Relaxed structures from a DFT study of gaseous RhF; name: rhodium monofluoride

They can include metastable forms and fragments. An ion may have rearranged or come apart. Learned potentials proposed many of the starting structures.

The neutral form of RhF (1 F and 1 Rh atoms, triplet), relaxed in ωB97X-D3(BJ):
2
pbc="F F F"
Rh 0.632 0.701 0.188
F -0.632 -0.701 -0.188

The cation of RhF (1 F and 1 Rh atoms, charge +1, quartet), relaxed in ωB97X-D3(BJ):
2
pbc="F F F"
Rh 0.575 0.68 0.168
F -0.575 -0.68 -0.168

The anion of RhF (1 F and 1 Rh atoms, charge -1, quartet), relaxed in ωB97X-D3(BJ):
2
pbc="F F F"
Rh 0.669 0.764 0.197
F -0.669 -0.764 -0.197
